Relaxed structures: Pbam PbZrO3(100) on Pnma YScO3(001)

1 cell of PbZrO3(100) on 2 of YScO3(001), with [001] along [010]; the film is strained by −3.2% and −3.7% in the plane and +3.2% along its normal. The learned potential PET-MAD placed the film on the substrate, for up to three pairs of terminations. DFT then relaxed up to 6 Å on each side of the interface, with the rest of the substrate held and the rest of the film rigid, and the same atoms of each slab alone.

The interface (168 O, 28 Pb, 28 Sc, 28 Y and 28 Zr atoms), relaxed in r2SCAN+rVV10:
280
Lattice="0 7.8883 0 -11.4296 0 0 0 0 56" pbc="T T F"
O -9.337 0.181 7.255
O -3.622 0.181 7.255
O -9.34 3.762 7.251
O -3.625 3.762 7.251
O -11.103 5.915 7.52
O -5.389 5.915 7.52
Y -8.353 1.974 7.992
Y -2.638 1.974 7.992
Sc -11.206 3.983 8.036
Sc -5.491 3.983 8.036
Y -8.82 5.918 8.023
Y -3.105 5.918 8.023
Sc -11.205 7.848 8.041
Sc -5.49 7.848 8.041
O -6.083 1.972 8.287
O -0.369 1.972 8.287
O -7.368 4.486 9.108
O -1.653 4.486 9.108
O -7.363 7.343 9.11
O -1.648 7.343 9.11
O -10.348 4.363 9.798
O -4.633 4.363 9.798
O -10.343 7.458 9.798
O -4.629 7.458 9.798
O -8.898 1.971 10.066
O -3.183 1.971 10.066
Y -6.072 5.912 10.577
Y -0.357 5.912 10.577
Sc -8.53 3.961 10.743
Sc -2.815 3.961 10.743
Sc -8.528 7.87 10.744
Sc -2.813 7.87 10.744
Y -11.048 1.973 10.854
Y -5.333 1.973 10.854
O -8.233 5.916 11.445
O -2.518 5.916 11.445
O -6.818 0.572 11.783
O -1.103 0.572 11.783
O -6.818 3.376 11.783
O -1.103 3.376 11.783
O -9.674 0.532 12.415
O -3.959 0.532 12.415
O -9.674 3.413 12.415
O -3.959 3.413 12.415
O -11.104 5.916 12.739
O -5.389 5.916 12.739
Y -8.208 1.972 13.338
Y -2.494 1.972 13.338
Sc -5.715 0 13.441
Sc 0 0 13.441
Sc -5.715 3.944 13.441
Sc 0 3.944 13.441
Y -8.936 5.916 13.543
Y -3.221 5.916 13.543
O -6.041 1.972 14.143
O -0.326 1.972 14.143
O -7.471 4.476 14.466
O -1.756 4.476 14.466
O -7.471 7.357 14.466
O -1.756 7.357 14.466
O -10.328 4.476 15.124
O -4.613 4.476 15.124
O -10.328 7.357 15.124
O -4.613 7.357 15.124
O -8.898 1.972 15.447
O -3.183 1.972 15.447
Y -6.079 5.916 16.047
Y -0.364 5.916 16.047
Sc -8.572 0 16.149
Sc -2.857 0 16.149
Sc -8.572 3.944 16.149
Sc -2.857 3.944 16.149
Y -11.066 1.972 16.252
Y -5.351 1.972 16.252
O -8.246 5.916 16.851
O -2.531 5.916 16.851
O -6.816 0.532 17.174
O -1.102 0.532 17.174
O -6.816 3.413 17.174
O -1.102 3.413 17.174
O -9.674 0.532 17.832
O -3.959 0.532 17.832
O -9.674 3.413 17.832
O -3.959 3.413 17.832
O -11.104 5.916 18.155
O -5.389 5.916 18.155
Y -8.208 1.972 18.755
Y -2.494 1.972 18.755
Sc -5.715 0 18.858
Sc 0 0 18.858
Sc -5.715 3.944 18.858
Sc 0 3.944 18.858
Y -8.936 5.916 18.96
Y -3.221 5.916 18.96
O -6.041 1.972 19.56
O -0.326 1.972 19.56
O -7.471 4.476 19.883
O -1.756 4.476 19.883
O -7.471 7.357 19.883
O -1.756 7.357 19.883
O -10.27 4.53 20.499
O -4.631 4.47 20.536
O -10.27 7.302 20.499
O -4.631 7.362 20.535
O -8.924 1.973 20.926
O -3.149 1.972 20.88
Sc -8.627 0.001 21.532
Sc -2.821 0.023 21.54
Sc -8.626 3.943 21.532
Sc -2.82 3.922 21.541
Y -6.035 5.916 21.463
Y -0.37 5.916 21.545
Y -5.334 1.972 21.663
Y -11.162 1.973 21.804
O -8.175 5.917 22.214
O -2.629 5.916 22.161
O -0.964 0.198 22.389
O -0.963 3.746 22.389
O -6.83 0.562 22.665
O -6.829 3.383 22.667
O -4.085 0.501 23.16
O -4.086 3.44 23.16
O -9.75 0.473 23.286
O -9.747 3.478 23.288
O -11.169 5.917 23.883
O -5.381 5.915 23.948
Y -8.298 1.972 24.089
Y -8.915 5.911 24.246
Y -3.136 5.919 24.215
Sc -5.823 0.064 24.312
Sc -5.82 3.877 24.315
Sc -0.264 0.031 24.371
O -0.734 1.973 24.365
Sc -0.266 3.915 24.374
Y -3.005 1.972 24.477
O -5.386 1.968 25.109
O -7.683 4.174 25.145
O -2.195 4.186 25.093
O -7.685 7.654 25.142
O -2.193 7.65 25.096
O -8.641 1.97 26.259
O -10.882 0.271 26.424
O -10.881 3.675 26.423
O -9.246 5.915 26.516
Zr -8.912 0.033 26.831
Zr -8.913 3.908 26.832
Pb -0.993 1.966 27.061
Pb -1.051 5.921 27.171
Pb -4.452 1.924 28.12
O -2.121 7.704 28.348
O -2.132 4.156 28.358
O -5.242 4.253 28.422
O -5.24 7.569 28.42
O -8.309 0.132 28.701
O -8.311 3.802 28.701
Pb -3.908 5.885 29.293
O -0.535 1.974 29.436
O -0.519 5.919 29.575
O -5.989 1.962 29.825
Zr -6.593 3.942 29.873
Zr -6.596 7.87 29.881
Zr -1.041 0.022 30.034
Zr -1.038 3.923 30.033
Pb -9.564 5.916 30.178
Pb -9.465 1.968 30.309
O -6.978 5.907 30.299
O -10.753 4.041 31.208
O -10.753 7.791 31.208
O -2.285 0.159 31.518
O -7.952 0.423 31.548
O -2.28 3.787 31.519
O -7.949 3.512 31.552
O -5.263 4.232 31.564
O -5.273 7.592 31.572
O -9.21 5.914 32.579
Pb -6.57 5.905 32.654
O -9.9 1.968 32.771
Pb -6.701 1.966 32.827
Zr -3.771 3.941 32.9
Zr -3.774 7.886 32.897
Zr -9.487 3.942 33.029
Zr -9.486 7.886 33.033
O -4.187 1.968 33.164
Pb -0.874 5.909 33.214
Pb -0.954 1.973 33.263
O -3.409 5.913 33.3
O -11.032 4.201 34.332
O -11.026 7.615 34.337
O -8.068 0.195 34.485
O -2.361 0.358 34.487
O -2.353 3.576 34.481
O -8.073 3.74 34.485
O -5.115 4.21 34.628
O -5.115 7.623 34.627
Pb -3.755 1.968 35.703
Pb -3.835 5.922 35.747
O -1.306 5.911 35.664
O -0.528 1.968 35.795
Zr -6.653 3.937 35.934
Zr -6.652 7.881 35.936
Zr -0.938 3.939 36.066
Zr -0.938 7.883 36.064
O -6.242 1.967 36.2
Pb -9.47 1.963 36.295
Pb -9.549 5.918 36.252
O -7.023 5.909 36.339
O -10.83 4.208 37.373
O -10.826 7.627 37.37
O -2.352 0.193 37.519
O -8.074 0.363 37.515
O -8.067 3.577 37.52
O -2.36 3.736 37.515
O -5.317 4.197 37.669
O -5.31 7.612 37.662
Pb -6.669 1.972 38.737
O -9.124 5.915 38.696
O -9.9 1.968 38.841
Pb -6.589 5.903 38.785
Zr -3.771 3.941 38.97
Zr -3.774 7.886 38.967
Zr -9.487 3.942 39.099
Zr -9.486 7.886 39.103
O -4.187 1.968 39.234
Pb -0.954 1.973 39.333
Pb -0.874 5.909 39.284
O -3.409 5.913 39.37
O -11.032 4.201 40.402
O -11.026 7.615 40.406
O -8.068 0.195 40.555
O -2.361 0.358 40.557
O -2.353 3.576 40.551
O -8.073 3.74 40.555
O -5.115 4.21 40.698
O -5.115 7.623 40.697
O -1.306 5.911 41.734
Pb -3.755 1.968 41.772
Pb -3.835 5.922 41.817
O -0.528 1.968 41.865
Zr -6.653 3.937 42.003
Zr -6.652 7.881 42.006
Zr -0.938 3.939 42.136
Zr -0.938 7.883 42.134
O -6.242 1.967 42.27
Pb -9.549 5.918 42.322
Pb -9.47 1.963 42.365
O -7.023 5.909 42.409
O -10.861 4.262 43.432
O -10.868 7.56 43.438
O -8.106 0.353 43.524
O -8.107 3.572 43.522
O -2.387 0.216 43.576
O -2.386 3.716 43.582
O -5.348 4.142 43.786
O -5.342 7.674 43.777
Pb -6.72 1.969 44.733
O -9.104 5.912 44.714
O -9.913 1.967 44.83
Pb -6.596 5.913 44.812
Zr -3.719 0.044 45.032
Zr -3.72 3.897 45.041
Zr -9.543 3.958 45.158
Zr -9.554 7.865 45.166
O -4.293 1.967 45.419
O -3.693 5.913 45.486
Pb -0.815 5.915 45.564
Pb -0.807 1.987 45.766
O -11.089 4.148 46.354
O -11.084 7.649 46.368
O -8.029 3.831 46.541
O -8.046 0.119 46.552
O -2.526 0.303 46.716
O -2.492 3.585 46.69
O -5.168 7.66 47.045
O -5.145 4.161 47.056
Pb -3.726 5.957 47.738
Pb -3.65 1.976 47.776
Zr -6.817 3.958 48.011
Zr -6.833 7.875 48.016
O -6.693 1.971 48.637
O -6.882 5.915 48.707

The strained slab of Pbam PbZrO3(100) alone (84 O, 28 Pb and 28 Zr atoms), relaxed in r2SCAN+rVV10:
140
Lattice="0 7.8883 0 -11.4296 0 0 0 0 35.84" pbc="T T F"
O -8.971 1.944 6.704
O -8.913 5.888 6.976
Zr -8.928 0.021 7.488
Zr -8.922 3.867 7.487
Pb -0.541 1.955 7.674
Pb -0.764 5.888 7.667
O -10.633 0.171 8.395
O -10.625 3.717 8.398
O -1.892 4.241 8.731
O -1.902 7.518 8.738
O -7.779 0.217 8.999
O -7.773 3.669 8.997
O -4.766 4.057 9.026
O -4.769 7.715 9.027
Pb -3.722 1.948 9.365
Pb -3.519 5.896 9.812
O -0.621 1.943 9.925
O -0.172 5.886 9.94
Zr -6.233 3.927 10.343
Zr -6.237 7.85 10.343
Zr -0.669 3.934 10.392
Zr -0.667 7.842 10.391
Pb -9.247 5.888 10.641
Pb -9.151 1.944 10.745
O -5.65 1.943 10.668
O -6.613 5.888 10.72
O -10.459 4.034 11.651
O -10.459 7.74 11.651
O -1.989 0.051 11.86
O -7.701 0.394 11.913
O -7.701 3.494 11.912
O -1.987 3.834 11.864
O -4.986 4.217 12.11
O -4.986 7.556 12.107
O -8.889 5.889 12.995
Pb -6.296 1.945 13.142
O -9.537 1.943 13.202
Pb -6.215 5.887 13.168
Zr -3.408 3.916 13.332
Zr -3.411 7.861 13.329
Zr -9.124 3.917 13.461
Zr -9.123 7.861 13.464
O -3.824 1.943 13.596
Pb -0.511 5.884 13.645
Pb -0.591 1.948 13.694
O -3.046 5.888 13.732
O -10.669 4.176 14.763
O -10.663 7.59 14.768
O -7.705 0.17 14.917
O -1.998 0.333 14.919
O -1.99 3.551 14.912
O -7.71 3.715 14.916
O -4.752 4.185 15.059
O -4.752 7.598 15.059
Pb -3.391 1.943 16.134
O -0.943 5.886 16.095
O -0.164 1.944 16.226
Pb -3.472 5.897 16.178
Zr -6.29 3.912 16.365
Zr -6.288 7.856 16.368
Zr -0.574 3.914 16.498
Zr -0.575 7.859 16.496
O -5.878 1.942 16.632
Pb -9.107 1.938 16.727
Pb -9.186 5.894 16.683
O -6.66 5.884 16.771
O -10.467 4.183 17.805
O -10.463 7.602 17.802
O -7.711 0.338 17.947
O -1.996 3.711 17.946
O -1.989 0.168 17.951
O -7.704 3.552 17.952
O -4.953 4.172 18.1
O -4.947 7.587 18.093
O -8.76 5.89 19.128
Pb -6.306 1.947 19.168
Pb -6.225 5.878 19.216
O -9.537 1.943 19.272
Zr -3.408 3.916 19.401
Zr -3.411 7.861 19.399
Zr -9.124 3.917 19.531
Zr -9.123 7.861 19.534
O -3.824 1.943 19.665
Pb -0.511 5.884 19.715
Pb -0.591 1.948 19.764
O -3.046 5.888 19.801
O -10.669 4.176 20.833
O -10.663 7.59 20.838
O -7.705 0.17 20.986
O -1.998 0.333 20.988
O -1.99 3.551 20.982
O -7.71 3.715 20.986
O -4.752 4.185 21.129
O -4.752 7.598 21.129
Pb -3.391 1.943 22.204
Pb -3.472 5.897 22.248
O -0.943 5.886 22.165
O -0.164 1.944 22.296
Zr -6.29 3.912 22.435
Zr -6.288 7.856 22.438
Zr -0.574 3.914 22.568
Zr -0.575 7.859 22.566
O -5.878 1.942 22.701
Pb -9.107 1.938 22.797
Pb -9.186 5.894 22.753
O -6.66 5.884 22.84
O -10.498 4.237 23.863
O -10.505 7.535 23.869
O -2.023 0.191 24.007
O -7.743 0.328 23.955
O -7.743 3.547 23.953
O -2.023 3.691 24.013
O -4.985 4.117 24.217
O -4.978 7.649 24.208
O -8.74 5.887 25.145
Pb -6.357 1.944 25.165
Pb -6.232 5.888 25.243
O -9.549 1.942 25.262
Zr -3.356 0.019 25.463
Zr -3.356 3.872 25.473
Zr -9.18 3.933 25.59
Zr -9.191 7.84 25.597
O -3.93 1.942 25.851
O -3.33 5.888 25.918
Pb -0.452 5.89 25.995
Pb -0.444 1.962 26.198
O -10.726 4.123 26.785
O -10.721 7.624 26.8
O -7.683 0.094 26.984
O -7.666 3.806 26.972
O -2.163 0.278 27.147
O -2.129 3.56 27.122
O -4.782 4.136 27.488
O -4.805 7.635 27.477
Pb -3.286 1.951 28.208
Pb -3.363 5.932 28.17
Zr -6.453 3.933 28.442
Zr -6.47 7.85 28.448
O -6.33 1.946 29.069
O -6.519 5.89 29.138

The interface (168 O, 28 Pb, 28 Sc, 28 Y and 28 Zr atoms), relaxed in r2SCAN+rVV10:
280
Lattice="0 7.8883 0 -11.4296 0 0 0 0 56" pbc="T T F"
O -9.337 0.181 7.246
O -3.622 0.181 7.246
O -9.34 3.762 7.243
O -3.625 3.762 7.243
O -11.103 5.915 7.512
O -5.389 5.915 7.512
Y -8.353 1.974 7.983
Y -2.638 1.974 7.983
Sc -11.206 3.983 8.027
Sc -5.491 3.983 8.027
Y -8.82 5.918 8.014
Y -3.105 5.918 8.014
Sc -11.205 7.848 8.032
Sc -5.49 7.848 8.032
O -6.083 1.972 8.279
O -0.369 1.972 8.279
O -7.368 4.486 9.099
O -1.653 4.486 9.099
O -7.363 7.343 9.102
O -1.648 7.343 9.102
O -10.348 4.363 9.79
O -4.633 4.363 9.79
O -10.343 7.458 9.789
O -4.629 7.458 9.789
O -8.898 1.971 10.057
O -3.183 1.971 10.057
Y -6.072 5.912 10.568
Y -0.357 5.912 10.568
Sc -8.53 3.961 10.734
Sc -2.815 3.961 10.734
Sc -8.528 7.87 10.735
Sc -2.813 7.87 10.735
Y -11.048 1.973 10.845
Y -5.333 1.973 10.845
O -8.233 5.916 11.436
O -2.518 5.916 11.436
O -6.818 0.572 11.774
O -1.103 0.572 11.774
O -6.818 3.376 11.774
O -1.103 3.376 11.774
O -9.674 0.532 12.407
O -3.959 0.532 12.407
O -9.674 3.413 12.407
O -3.959 3.413 12.407
O -11.104 5.916 12.73
O -5.389 5.916 12.73
Y -8.208 1.972 13.329
Y -2.494 1.972 13.329
Sc -5.715 0 13.432
Sc 0 0 13.432
Sc -5.715 3.944 13.432
Sc 0 3.944 13.432
Y -8.936 5.916 13.534
Y -3.221 5.916 13.534
O -6.041 1.972 14.134
O -0.326 1.972 14.134
O -7.471 4.476 14.457
O -1.756 4.476 14.457
O -7.471 7.357 14.457
O -1.756 7.357 14.457
O -10.328 4.476 15.115
O -4.613 4.476 15.115
O -10.328 7.357 15.115
O -4.613 7.357 15.115
O -8.898 1.972 15.438
O -3.183 1.972 15.438
Y -6.079 5.916 16.038
Y -0.364 5.916 16.038
Sc -8.572 0 16.14
Sc -2.857 0 16.14
Sc -8.572 3.944 16.14
Sc -2.857 3.944 16.14
Y -11.066 1.972 16.243
Y -5.351 1.972 16.243
O -8.246 5.916 16.842
O -2.531 5.916 16.842
O -6.816 0.532 17.166
O -1.102 0.532 17.166
O -6.816 3.413 17.166
O -1.102 3.413 17.166
O -9.674 0.532 17.824
O -3.959 0.532 17.824
O -9.674 3.413 17.824
O -3.959 3.413 17.824
O -11.104 5.916 18.147
O -5.389 5.916 18.147
Y -8.208 1.972 18.746
Y -2.494 1.972 18.746
Sc -5.715 0 18.849
Sc 0 0 18.849
Sc -5.715 3.944 18.849
Sc 0 3.944 18.849
Y -8.936 5.916 18.951
Y -3.221 5.916 18.951
O -6.041 1.972 19.551
O -0.326 1.972 19.551
O -7.471 4.476 19.874
O -1.756 4.476 19.874
O -7.471 7.357 19.874
O -1.756 7.357 19.874
O -10.272 4.518 20.489
O -4.619 4.48 20.525
O -10.272 7.317 20.491
O -4.615 7.351 20.522
O -8.93 1.97 20.902
O -3.151 1.974 20.86
Y -6.062 5.92 21.45
Y -0.385 5.916 21.448
Sc -2.856 0.018 21.541
Sc -2.856 3.928 21.539
Sc -8.613 0.002 21.552
Sc -8.617 3.944 21.556
Y -11.098 1.97 21.733
Y -5.329 1.977 21.659
O -8.202 5.915 22.24
O -2.591 5.917 22.215
O -0.94 0.209 22.305
O -0.945 3.729 22.307
O -6.82 0.53 22.58
O -6.829 3.406 22.587
O -4.056 0.548 23.151
O -4.052 3.427 23.163
O -9.741 0.462 23.327
O -9.761 3.438 23.299
O -5.373 5.923 23.793
O -11.167 5.912 23.864
Sc -0.353 0.013 24.167
Sc -5.82 0.07 24.216
Y -8.294 1.982 24.248
Sc -5.833 3.892 24.218
Sc -0.335 3.918 24.162
Y -3.129 5.9 24.28
Y -8.914 5.964 24.314
O -0.665 1.964 24.375
Y -2.988 1.976 24.581
O -5.575 1.984 24.919
O -2.165 4.122 25.035
O -2.186 7.697 25.021
O -7.677 4.179 25.114
O -7.658 7.709 25.13
O -8.686 2.003 26.439
O -9.101 5.954 26.58
Zr -8.429 4.035 27.114
Zr -8.432 7.873 27.124
Pb -0.134 2.038 27.376
Pb -5.202 5.974 27.394
O -6.902 4.367 28.235
O -6.9 7.558 28.245
O -9.954 0.286 28.4
O -9.952 3.748 28.399
O -1.301 0.634 28.706
O -1.308 3.43 28.72
O -4.141 4.533 28.686
O -4.135 7.405 28.694
O -5.766 2.022 29.709
Pb -2.668 2.022 29.835
Pb -2.802 5.96 29.919
Zr -11.271 0.041 29.998
Zr -11.267 4.01 30.002
O -0.251 5.97 29.999
Zr -5.564 0.064 30.073
Zr -5.566 3.982 30.069
Pb -8.335 2.023 30.256
O -6.005 5.967 30.315
Pb -8.288 5.967 30.413
O -10.821 2.025 30.49
O -7.29 0.223 31.316
O -7.292 3.824 31.315
O -1.355 0.389 31.549
O -1.345 3.663 31.557
O -4.255 4.122 31.616
O -4.263 7.814 31.627
O -10.041 4.372 31.7
O -10.042 7.568 31.698
Pb -11.331 2.023 32.75
O -8.809 2.025 32.722
Pb -11.222 5.969 32.939
O -8.065 5.969 32.869
Zr -2.765 0.053 32.998
Zr -2.762 3.998 32.996
Zr -8.478 0.054 33.128
Zr -8.479 3.997 33.132
Pb -5.661 2.021 33.312
O -2.349 5.968 33.262
O -3.127 2.025 33.398
Pb -5.582 5.973 33.361
O -6.933 0.313 34.43
O -6.94 3.727 34.435
O -9.897 4.195 34.584
O -4.175 4.358 34.586
O -4.183 7.576 34.579
O -9.892 7.74 34.583
O -1.42 0.321 34.726
O -1.421 3.735 34.726
O -5.23 2.022 35.762
Pb -2.701 2.034 35.845
Pb -2.781 5.968 35.801
O -6.008 5.969 35.893
Zr -11.313 0.049 36.032
Zr -11.314 3.993 36.035
Zr -5.598 0.051 36.165
Zr -5.598 3.995 36.163
O -0.294 5.967 36.299
O -10.943 2.021 36.438
Pb -8.417 2.03 36.35
Pb -8.495 5.963 36.394
O -7.135 0.32 37.471
O -7.139 3.739 37.469
O -4.184 4.193 37.617
O -9.892 4.363 37.614
O -9.898 7.577 37.619
O -4.176 7.736 37.613
O -1.219 0.309 37.767
O -1.226 3.724 37.76
O -8.842 2.027 38.794
Pb -11.296 5.973 38.835
Pb -11.377 2.015 38.883
O -8.065 5.969 38.939
Zr -2.765 0.053 39.068
Zr -2.762 3.998 39.066
Zr -8.478 0.054 39.198
Zr -8.479 3.997 39.201
O -2.349 5.968 39.332
Pb -5.661 2.021 39.382
Pb -5.582 5.973 39.431
O -3.127 2.025 39.468
O -6.933 0.313 40.5
O -6.94 3.727 40.505
O -4.183 7.576 40.649
O -9.897 4.195 40.653
O -4.175 4.358 40.656
O -9.892 7.74 40.653
O -1.42 0.321 40.796
O -1.421 3.735 40.796
O -5.23 2.022 41.832
Pb -2.701 2.034 41.915
Pb -2.781 5.968 41.871
O -6.008 5.969 41.963
Zr -11.313 0.049 42.102
Zr -11.314 3.993 42.105
Zr -5.598 0.051 42.235
Zr -5.598 3.995 42.232
Pb -8.417 2.03 42.42
O -0.294 5.967 42.369
O -10.943 2.021 42.508
Pb -8.495 5.963 42.464
O -4.156 4.113 43.64
O -9.797 4.358 43.592
O -9.794 7.57 43.59
O -4.148 7.819 43.632
O -7.037 0.371 43.659
O -7.042 3.68 43.652
O -1.102 0.263 43.876
O -1.113 3.777 43.865
O -8.952 2.024 44.749
O -2.356 5.966 44.806
Pb -0.067 5.97 44.819
Pb -0.05 2.024 44.939
O -8.12 5.967 45.144
Zr -2.791 0.047 45.164
Zr -8.503 0.059 45.224
Zr -8.498 3.987 45.225
Zr -2.789 3.996 45.167
Pb -5.509 5.96 45.337
Pb -5.633 2.014 45.463
O -2.704 2.021 45.451
O -7.075 0.635 46.592
O -7.058 3.416 46.582
O -4.202 4.539 46.566
O -4.208 7.4 46.561
O -9.829 0.159 46.846
O -9.808 3.874 46.863
O -1.43 4.292 46.899
O -1.442 7.631 46.907
Pb -3.117 5.972 47.908
Pb -8.098 2.037 47.956
Zr -11.349 0.017 48.051
Zr -11.345 4.016 48.051
O -11.368 2.017 48.665
O -11.272 5.96 48.775

The strained slab of Pbam PbZrO3(100) alone (84 O, 28 Pb and 28 Zr atoms), relaxed in r2SCAN+rVV10:
140
Lattice="0 7.8883 0 -11.4296 0 0 0 0 35.84" pbc="T T F"
O -8.553 5.948 6.759
O -8.455 2.009 6.86
Zr -8.46 0.007 7.475
Zr -8.484 4.004 7.476
Pb -0.283 2.163 7.598
Pb -5.276 5.99 7.66
O -6.993 4.281 8.647
O -6.923 7.627 8.603
O -10.036 3.833 8.658
O -9.906 0.131 8.755
O -1.257 0.698 8.922
O -1.354 3.47 8.991
O -4.205 4.538 8.984
O -4.154 7.401 9.011
O -5.739 2.019 10.104
Pb -2.708 1.997 10.127
Pb -2.871 5.923 10.236
Zr -11.31 0.053 10.299
Zr -11.32 4.024 10.336
O -0.293 5.984 10.314
Zr -5.585 0.05 10.379
Zr -5.606 3.991 10.376
Pb -8.331 2.029 10.553
Pb -8.316 5.981 10.715
O -6.051 5.97 10.675
O -10.837 2.037 10.761
O -7.338 0.239 11.622
O -7.317 3.806 11.651
O -1.419 0.415 11.8
O -1.384 3.658 11.838
O -4.261 4.14 11.913
O -10.081 4.376 12.006
O -10.097 7.59 12.012
O -4.291 7.803 11.951
Pb -11.342 2.014 13.045
O -8.863 2.03 13.047
O -8.09 5.974 13.175
Zr -2.79 0.058 13.303
Zr -2.787 4.003 13.301
Pb -11.241 5.977 13.262
Zr -8.503 0.059 13.433
Zr -8.504 4.002 13.437
Pb -5.687 2.026 13.617
O -2.374 5.973 13.568
O -3.152 2.03 13.704
Pb -5.607 5.978 13.666
O -6.958 0.318 14.735
O -6.965 3.732 14.74
O -9.922 4.2 14.889
O -4.2 4.363 14.891
O -4.208 7.581 14.884
O -9.917 7.745 14.888
O -1.445 0.326 15.031
O -1.446 3.74 15.031
O -5.255 2.028 16.067
Pb -2.806 5.973 16.106
Pb -2.726 2.039 16.15
O -6.033 5.974 16.198
Zr -11.338 0.054 16.337
Zr -11.339 3.998 16.34
Zr -5.623 0.056 16.47
Zr -5.623 4 16.468
O -0.319 5.972 16.604
O -10.968 2.026 16.743
Pb -8.442 2.035 16.655
Pb -8.521 5.968 16.699
O -7.16 0.325 17.777
O -7.165 3.744 17.774
O -4.209 4.198 17.923
O -9.917 4.368 17.919
O -9.923 7.582 17.924
O -4.201 7.741 17.918
O -1.244 0.314 18.072
O -1.251 3.729 18.066
O -8.867 2.031 19.099
Pb -11.322 5.978 19.14
Pb -11.402 2.02 19.188
O -8.09 5.974 19.244
Zr -2.79 0.058 19.373
Zr -2.787 4.003 19.371
Zr -8.503 0.059 19.503
Zr -8.504 4.002 19.506
O -2.374 5.973 19.637
Pb -5.687 2.026 19.687
Pb -5.607 5.978 19.736
O -3.152 2.03 19.773
O -6.958 0.318 20.805
O -6.965 3.732 20.81
O -9.922 4.2 20.959
O -4.2 4.363 20.96
O -4.208 7.581 20.954
O -9.917 7.745 20.958
O -1.445 0.326 21.101
O -1.446 3.74 21.101
O -5.255 2.028 22.137
Pb -2.726 2.039 22.22
Pb -2.806 5.973 22.176
O -6.033 5.974 22.268
Zr -11.338 0.054 22.407
Zr -11.339 3.998 22.41
Zr -5.623 0.056 22.54
Zr -5.623 4 22.538
Pb -8.442 2.035 22.725
O -0.319 5.972 22.674
O -10.968 2.026 22.813
Pb -8.521 5.968 22.769
O -4.181 4.118 23.945
O -9.822 4.363 23.897
O -9.819 7.575 23.895
O -4.173 7.824 23.937
O -7.062 0.376 23.964
O -7.067 3.685 23.957
O -1.127 0.268 24.18
O -1.138 3.782 24.17
O -8.977 2.029 25.054
O -2.381 5.971 25.111
Pb -0.092 5.975 25.124
Pb -0.075 2.029 25.244
O -8.145 5.972 25.449
Zr -8.528 0.064 25.529
Zr -2.816 0.052 25.47
Zr -8.523 3.992 25.53
Zr -2.814 4.001 25.473
Pb -5.534 5.965 25.642
Pb -5.658 2.019 25.768
O -2.729 2.026 25.756
O -7.1 0.64 26.898
O -7.083 3.421 26.887
O -4.227 4.544 26.871
O -4.233 7.405 26.866
O -9.854 0.164 27.151
O -9.833 3.879 27.168
O -1.456 4.297 27.204
O -1.467 7.636 27.212
Pb -3.142 5.977 28.213
Pb -8.123 2.042 28.261
Zr -11.374 0.022 28.356
Zr -11.37 4.021 28.356
O -11.393 2.022 28.97
O -11.297 5.965 29.08
